Relaxed structures: P42/mnm MoO2(100) on R-3m MoB2(10-14)

7 cells of MoO2(100) on 4 of MoB2(10-14), with [013] along [4-40-1]; the film is strained by +4.3% and −3.4% in the plane and −0.4% along its normal. The learned potential PET-MAD placed the film on the substrate, for up to three pairs of terminations. DFT then relaxed up to 6 Å on each side of the interface, with the rest of the substrate held and the rest of the film rigid, and the same atoms of each slab alone.

The interface (80 B, 75 Mo and 70 O atoms), relaxed in r2SCAN+rVV10:
225
Lattice="6.0189 7.7869 0 -6.0189 7.7869 0 0 0 38.4" pbc="T T F"
B 0 2.348 7.508
B -3.01 10.135 7.508
B 0 10.135 7.508
B 3.009 10.135 7.508
Mo -4.514 8.423 7.6
Mo -1.505 8.423 7.6
Mo 1.504 8.423 7.6
Mo 4.514 8.423 7.6
B -3.011 6.716 7.675
B -0.002 6.716 7.675
B 3.008 6.717 7.675
B -0.002 14.503 7.675
B -1.505 2.852 8.077
B 1.504 2.852 8.077
B -1.505 10.639 8.077
B 1.504 10.639 8.077
B -4.517 6.287 8.323
B -1.507 6.287 8.323
B 1.502 6.287 8.323
B 4.512 6.287 8.323
Mo -3.009 4.539 8.46
Mo 0.001 4.539 8.46
Mo 3.01 4.539 8.46
Mo 0.001 12.325 8.46
B -4.516 7.708 9.735
B -1.506 7.708 9.735
B 1.503 7.708 9.735
B 4.513 7.708 9.735
Mo 0.001 1.704 9.791
B -1.506 3.507 9.824
B 1.504 3.507 9.824
Mo -3.009 9.491 9.791
Mo 0.001 9.491 9.791
Mo 3.01 9.491 9.791
B -1.506 11.294 9.824
B 1.504 11.294 9.824
B -0.001 3.865 10.63
B -3.011 11.652 10.63
B -0.001 11.652 10.63
B 3.008 11.652 10.63
Mo -1.505 5.695 10.723
Mo 1.504 5.695 10.723
Mo -1.505 13.482 10.723
Mo 1.505 13.482 10.723
B -3.01 7.494 10.785
B -0.001 7.494 10.785
B 3.009 7.494 10.785
B -0.001 15.281 10.785
B 0 1.071 12.046
B -3.01 8.858 12.046
B 0 8.858 12.046
B 3.01 8.858 12.046
Mo -1.505 2.881 12.114
Mo 1.505 2.881 12.114
Mo -1.505 10.668 12.114
Mo 1.505 10.668 12.114
B -3.01 4.708 12.174
B 0 4.708 12.174
B 3.01 4.708 12.174
B 0 12.495 12.174
B -1.505 5.059 12.978
B 1.507 5.065 12.974
Mo -3.002 6.876 13.042
Mo 3.009 6.878 13.047
B -1.506 12.837 12.973
B 1.503 12.837 12.966
Mo -0.004 14.66 13.036
Mo 0.002 6.889 13.057
B -4.513 8.684 13.104
B -1.502 8.684 13.118
B 1.506 8.691 13.103
B 4.517 8.693 13.099
B -1.499 2.248 14.365
B 1.516 2.244 14.351
Mo -3.013 4.055 14.445
Mo 0.011 4.082 14.429
B -1.512 10.019 14.382
B 1.509 10.022 14.374
Mo 3.009 4.065 14.462
B -4.517 5.875 14.499
B -1.496 5.888 14.525
B 1.497 5.897 14.522
B 4.506 5.873 14.52
Mo -0.012 11.836 14.457
B -3.014 6.232 15.32
B 3.012 6.239 15.336
Mo -4.527 8.062 15.312
Mo 4.543 8.053 15.325
B -0.012 14.009 15.301
B 0.03 2.078 15.39
B -0.008 6.242 15.395
Mo -1.504 8.036 15.393
Mo 1.496 8.038 15.4
B -3.018 9.848 15.414
B -0.006 9.847 15.384
B 3.02 9.832 15.436
B 0.072 3.375 16.67
B -3.013 11.159 16.723
B -0.032 11.209 16.711
B 3.024 11.164 16.708
Mo 1.479 12.97 16.677
Mo -1.516 5.218 16.764
Mo 1.521 5.241 16.76
Mo -1.533 13.006 16.792
B 0.002 14.789 16.839
B -3.08 6.944 16.894
B 3.03 7.028 16.943
B -0.031 6.992 17.118
Mo 0.083 1.372 17.527
B -1.417 3.155 17.607
B 4.568 7.511 17.587
Mo -3.083 9.103 17.643
Mo 3.055 9.162 17.638
B -1.529 10.839 17.643
B 1.491 10.958 17.607
B 1.534 7.42 17.676
Mo 0.076 9.237 17.667
B 1.536 3.214 17.766
B -4.594 7.199 17.833
B -1.63 7.276 17.836
O -1.363 4.122 18.738
O 1.631 4.335 18.743
O 4.262 5.68 19.029
O -4.854 6.547 19.104
O -2.177 7.773 19.091
O 2.911 9.818 19.488
O 0.121 8.945 19.597
Mo 5.308 7.364 19.806
Mo 0.173 5.21 19.89
Mo 2.531 5.979 19.908
Mo -1.7 9.655 19.867
Mo -4.301 8.332 19.967
Mo 1.124 10.67 19.969
Mo -2.658 3.839 20.24
O 0.054 1.184 20.846
O 3.498 7.585 20.825
O -3.437 9.991 20.847
O -0.693 11.194 20.784
O -1.622 5.574 20.856
O 0.918 6.676 20.918
O 1.728 12.319 20.917
O 0.463 3.941 21.268
O -0.36 13.997 21.336
O 3.044 4.866 21.403
O -3.811 7.178 21.504
O -1.352 8.496 21.512
O -2.098 2.735 21.607
O 1.408 9.477 21.605
Mo -1.123 12.404 22.325
Mo -0.23 2.402 22.38
Mo 2.067 3.359 22.374
Mo -2.001 6.841 22.36
Mo 0.304 7.859 22.387
Mo 3.037 8.834 22.4
Mo 1.16 13.431 22.434
O -3.024 5.268 23.345
O 4.781 8.609 23.342
O -2.154 10.831 23.317
O 1.335 1.839 23.427
O -0.423 6.302 23.431
O 2.151 7.419 23.393
O 0.435 11.858 23.426
O -0.828 3.548 23.844
O 1.704 4.644 23.821
O 4.326 5.801 23.798
O -5.164 6.864 23.87
O -2.546 7.979 23.868
O 0 9.069 23.873
O 2.61 10.145 23.883
Mo -2.552 3.957 24.841
Mo 0.027 5.07 24.841
Mo 2.607 6.182 24.841
Mo 5.186 7.295 24.841
Mo -4.272 8.407 24.841
Mo -1.692 9.519 24.841
Mo 0.887 10.632 24.841
O 0.073 1.009 25.907
O -1.647 5.459 25.907
O 0.933 6.571 25.907
O 3.512 7.684 25.907
O -3.367 9.909 25.907
O -0.787 11.021 25.907
O 1.792 12.133 25.907
O 0.49 3.797 26.271
O 3.07 4.909 26.271
O -3.809 7.134 26.271
O -1.229 8.246 26.271
O 1.35 9.359 26.271
O 3.93 10.471 26.271
O -0.369 13.809 26.271
Mo -0.399 2.269 27.261
Mo 2.181 3.382 27.261
Mo -2.118 6.719 27.261
Mo 0.461 7.832 27.261
Mo 3.041 8.944 27.261
Mo -1.259 12.281 27.261
Mo 1.321 13.394 27.261
O 1.291 1.874 28.381
O -3.008 5.211 28.381
O -0.428 6.324 28.381
O 2.151 7.436 28.381
O 4.731 8.548 28.381
O -2.148 10.773 28.381
O 0.431 11.886 28.381
O -0.822 3.483 28.831
O 1.757 4.596 28.831
O 4.337 5.708 28.831
O -5.121 6.82 28.831
O -2.542 7.933 28.831
O 0.038 9.045 28.831
O 2.617 10.158 28.831
Mo -2.551 3.977 29.688
Mo 0.029 5.089 29.688
Mo 2.608 6.201 29.688
Mo 5.188 7.314 29.688
Mo -4.27 8.426 29.688
Mo -1.691 9.539 29.688
Mo 0.889 10.651 29.688
O -1.349 4.721 30.972
O 1.231 5.834 30.972
O 3.81 6.946 30.972
O -5.648 8.059 30.972
O -3.068 9.171 30.972
O -0.489 10.283 30.972
O 2.091 11.396 30.972

The strained slab of P42/mnm MoO2(100) alone (35 Mo and 70 O atoms), relaxed in r2SCAN+rVV10:
105
Lattice="6.0189 7.7869 0 -6.0189 7.7869 0 0 0 25.6" pbc="T T F"
O -1.232 4.411 6.629
O -0.318 9.984 6.63
O 3.902 6.629 6.678
O -5.421 7.804 6.661
O 2.372 10.827 6.826
O 1.697 4.832 7.091
O -2.616 8.165 7.109
Mo -0.027 4.985 7.883
Mo -1.572 9.555 7.908
Mo 2.762 6.122 8.028
Mo 5.189 7.379 8.006
Mo -4.286 8.254 8.027
Mo -2.501 3.959 8.089
Mo 0.909 10.584 8.058
O 0.924 6.648 8.693
O -3.432 9.964 8.7
O -1.681 5.639 8.817
O -0.789 11.237 8.783
O 0.048 1.156 8.871
O 3.482 7.791 8.907
O 1.752 12.2 8.865
O 0.451 3.916 9.341
O -1.19 8.42 9.347
O -0.347 13.928 9.321
O -2.084 2.695 9.37
O 3.15 4.931 9.437
O -3.816 7.111 9.447
O 1.416 9.385 9.358
Mo -0.221 2.376 10.436
Mo 2.094 3.364 10.391
Mo -1.956 6.847 10.406
Mo 0.384 7.785 10.399
Mo -1.076 12.396 10.422
Mo 1.211 13.363 10.443
Mo 3.086 8.949 10.463
O -2.13 10.806 11.325
O 1.375 1.838 11.442
O -2.978 5.258 11.352
O -0.377 6.272 11.431
O 2.141 7.425 11.388
O 4.805 8.597 11.398
O 0.485 11.835 11.471
O 1.739 4.619 11.822
O 4.359 5.78 11.844
O -2.512 7.995 11.842
O 0.027 9.064 11.835
O 2.632 10.194 11.848
O -0.821 3.525 11.856
O -5.141 6.855 11.856
Mo -2.51 3.945 12.87
Mo 0.069 5.057 12.87
Mo 2.649 6.17 12.87
Mo 5.228 7.282 12.87
Mo -4.23 8.395 12.87
Mo -1.65 9.507 12.87
Mo 0.929 10.619 12.87
O 0.115 0.997 13.935
O -1.605 5.447 13.935
O 0.975 6.559 13.935
O 3.554 7.671 13.935
O -3.325 9.896 13.935
O -0.745 11.009 13.935
O 1.834 12.121 13.935
O -2.047 2.672 14.3
O 0.532 3.784 14.3
O 3.112 4.897 14.3
O -3.767 7.122 14.3
O -1.187 8.234 14.3
O 1.392 9.346 14.3
O -0.327 13.796 14.3
Mo -0.357 2.257 15.29
Mo 2.223 3.369 15.29
Mo -2.076 6.707 15.29
Mo 0.503 7.819 15.29
Mo 3.083 8.931 15.29
Mo -1.216 12.269 15.29
Mo 1.363 13.381 15.29
O 1.333 1.861 16.409
O -2.966 5.199 16.409
O -0.386 6.311 16.409
O 2.193 7.423 16.409
O 4.773 8.536 16.409
O -2.106 10.761 16.409
O 0.473 11.873 16.409
O -0.78 3.471 16.86
O 1.799 4.583 16.86
O 4.379 5.695 16.86
O -5.079 6.808 16.86
O -2.5 7.92 16.86
O 0.08 9.033 16.86
O 2.659 10.145 16.86
Mo -2.509 3.964 17.716
Mo 0.071 5.076 17.716
Mo 2.651 6.189 17.716
Mo 5.23 7.301 17.716
Mo -4.228 8.414 17.716
Mo -1.649 9.526 17.716
Mo 0.931 10.639 17.716
O -1.307 4.709 19.001
O 1.273 5.821 19.001
O 3.853 6.934 19.001
O -5.606 8.046 19.001
O -3.026 9.159 19.001
O -0.447 10.271 19.001
O 2.133 11.383 19.001
